Relaxed structures: AgTaO3/Ba0.5Ca0.5TiO3 on Ba0.5Ca0.5TiO3(001)

Each layer is strained to the substrate's lattice, and an alloy is one ordered cell. In a superlattice, the layers' middles were held while the interfaces relaxed.

Bulk AgTaO3, strained in its (001) plane, started from a⁻a⁻c⁺ tilts (AgTaO3), relaxed in r2SCAN:
{"group": "Pnma", "cell": {"a": 5.525, "b": 7.89, "c": 5.525}, "sites": [["Ag", "4c", 0.0084, 0.75, 0.5005], ["O", "4c", 0.0087, 0.25, 0.0488], ["O", "8d", 0.213, 0.0246, 0.7127], ["Ta", "4a", 0, 0, 0]]}
